Relaxed structures: Im-3m Fe(110) on Pm-3n V3Ge(110)

6 cells of Fe(110) on 1 of V3Ge(110), with [1-1-1] along [001]; the film is strained by −4.3% and −4.3% in the plane and +4.8% along its normal. The learned potential PET-MAD placed the film on the substrate, for up to three pairs of terminations. DFT then relaxed up to 6 Å on each side of the interface, with the rest of the substrate held and the rest of the film rigid, and the same atoms of each slab alone.

The interface (Fe36Ge8V24), relaxed in r2SCAN+rVV10:
68
Lattice="4.7298 0 0 0 6.6889 0 0 0 38.4" pbc="T T F"
Ge 2.365 3.379 6.96
Ge 0.001 6.644 6.957
V 4.729 4.091 7.635
V 2.365 5.938 7.639
V 1.182 1.668 8.511
V 3.55 1.668 8.51
V 2.365 4.26 9.338
V 0.001 5.767 9.336
Ge 2.365 0.009 10.168
Ge 0 3.33 10.167
V 0.001 0.84 10.977
V 2.366 2.503 10.976
V 1.182 5.015 11.821
V 3.551 5.015 11.821
V 2.365 0.836 12.651
V 0 2.508 12.651
Ge 0 0 13.488
Ge 2.365 3.345 13.488
V 0.002 4.178 14.319
V 2.363 5.857 14.319
V 1.182 1.673 15.14
V 3.548 1.674 15.117
V 2.361 4.153 16.008
V 0.005 5.885 16.009
Ge 4.717 3.367 16.772
Ge 2.378 6.672 16.772
V 0.015 0.788 17.73
V 2.35 2.563 17.73
V 1.182 5.021 18.518
V 3.548 5.021 18.551
V 2.417 0.741 19.21
V 4.679 2.612 19.21
Fe 2.065 3.811 20.649
Fe 0.299 6.235 20.648
Fe 4.413 4 20.96
Fe 2.682 6.045 20.961
Fe 1.183 1.678 21.051
Fe 3.548 1.678 21.072
Fe 1.183 5.024 22.925
Fe 4.362 0.532 23.024
Fe 1.992 0.562 23.034
Fe 0.374 2.797 23.033
Fe 2.734 2.827 23.024
Fe 3.548 5.024 23.01
Fe 1.183 1.68 25.098
Fe 3.548 1.68 25.098
Fe 1.967 3.913 25.084
Fe 4.335 3.914 25.088
Fe 0.4 6.137 25.084
Fe 2.762 6.135 25.088
Fe 1.972 0.565 27.175
Fe 4.337 0.565 27.175
Fe 0.395 2.795 27.175
Fe 2.76 2.795 27.175
Fe 1.183 5.025 27.175
Fe 3.548 5.025 27.175
Fe 1.183 1.68 29.29
Fe 3.548 1.68 29.29
Fe 1.972 3.91 29.29
Fe 4.337 3.91 29.29
Fe 0.395 6.14 29.29
Fe 2.76 6.14 29.29
Fe 1.972 0.565 31.405
Fe 4.337 0.565 31.405
Fe 0.395 2.795 31.405
Fe 2.76 2.795 31.405
Fe 1.183 5.025 31.405
Fe 3.548 5.025 31.405

The strained slab of Im-3m Fe(110) alone (Fe36), relaxed in r2SCAN+rVV10:
36
Lattice="4.7298 0 0 0 6.6889 0 0 0 24" pbc="T T F"
Fe 1.182 1.676 6.78
Fe 3.546 1.676 6.78
Fe 1.97 3.906 6.78
Fe 4.335 3.906 6.78
Fe 0.393 6.136 6.78
Fe 2.758 6.136 6.78
Fe 1.97 0.561 8.862
Fe 4.335 0.561 8.862
Fe 0.393 2.791 8.862
Fe 2.758 2.791 8.862
Fe 1.182 5.021 8.862
Fe 3.547 5.021 8.862
Fe 1.182 1.676 10.957
Fe 3.547 1.676 10.957
Fe 1.97 3.906 10.957
Fe 4.335 3.906 10.957
Fe 0.393 6.136 10.957
Fe 2.758 6.136 10.957
Fe 1.97 0.561 13.058
Fe 4.335 0.561 13.058
Fe 0.393 2.791 13.058
Fe 2.758 2.791 13.058
Fe 1.182 5.021 13.058
Fe 3.547 5.021 13.058
Fe 1.182 1.676 15.173
Fe 3.547 1.676 15.173
Fe 1.97 3.906 15.173
Fe 4.335 3.906 15.173
Fe 0.393 6.136 15.173
Fe 2.758 6.136 15.173
Fe 1.97 0.561 17.288
Fe 4.335 0.561 17.288
Fe 0.393 2.791 17.288
Fe 2.758 2.791 17.288
Fe 1.182 5.021 17.288
Fe 3.547 5.021 17.288

The interface (Fe36Ge8V24), relaxed in r2SCAN+rVV10:
68
Lattice="4.7298 0 0 0 6.6889 0 0 0 38.4" pbc="T T F"
Ge 0.001 6.681 6.694
V 0.002 4.163 7.499
V 2.366 6.06 7.456
V 1.167 1.654 8.345
V 3.561 1.657 8.34
V 2.363 4.243 8.942
V 4.729 5.768 9.083
Ge 4.728 3.354 9.97
Ge 2.365 6.678 9.977
V 0 0.855 10.747
V 2.364 2.538 10.717
V 1.181 5.018 11.608
V 3.551 5.018 11.609
V 2.365 0.836 12.424
V 0 2.508 12.424
Ge 0 0 13.26
Ge 2.365 3.345 13.26
V 0 4.181 14.096
V 2.365 5.853 14.096
V 1.189 1.671 14.916
V 3.549 1.672 14.918
V 2.371 4.211 15.766
V 0.008 5.877 15.792
Ge 0.004 3.377 16.607
Ge 2.369 6.667 16.576
V 2.366 2.434 17.259
V 0.005 0.865 17.473
V 1.141 5.094 18.365
V 3.608 5.138 18.361
V 2.388 0.751 19.125
V 0.06 2.58 19.116
Ge 2.449 3.228 19.498
Fe 0.11 6.661 20.22
Fe 4.101 4.365 21.065
Fe 2.586 6.478 21.22
Fe 1.091 1.965 21.279
Fe 3.468 1.993 21.291
Fe 1.672 4.366 21.285
Fe 4.208 0.912 23.236
Fe 0.949 5.454 23.222
Fe 1.843 0.96 23.319
Fe 0.189 3.197 23.266
Fe 2.561 3.189 23.285
Fe 3.321 5.394 23.274
Fe 3.365 2.07 25.349
Fe 1.78 4.299 25.346
Fe 0.208 6.53 25.342
Fe 0.997 2.07 25.359
Fe 4.148 4.302 25.354
Fe 2.575 6.524 25.362
Fe 1.785 0.954 27.435
Fe 4.15 0.954 27.435
Fe 0.208 3.183 27.435
Fe 2.573 3.183 27.435
Fe 0.996 5.413 27.435
Fe 3.361 5.413 27.435
Fe 0.996 2.069 29.55
Fe 3.361 2.069 29.55
Fe 1.785 4.298 29.55
Fe 4.15 4.298 29.55
Fe 0.208 6.528 29.55
Fe 2.573 6.528 29.55
Fe 1.785 0.954 31.665
Fe 4.15 0.954 31.665
Fe 0.208 3.183 31.665
Fe 2.573 3.183 31.665
Fe 0.996 5.413 31.665
Fe 3.361 5.413 31.665
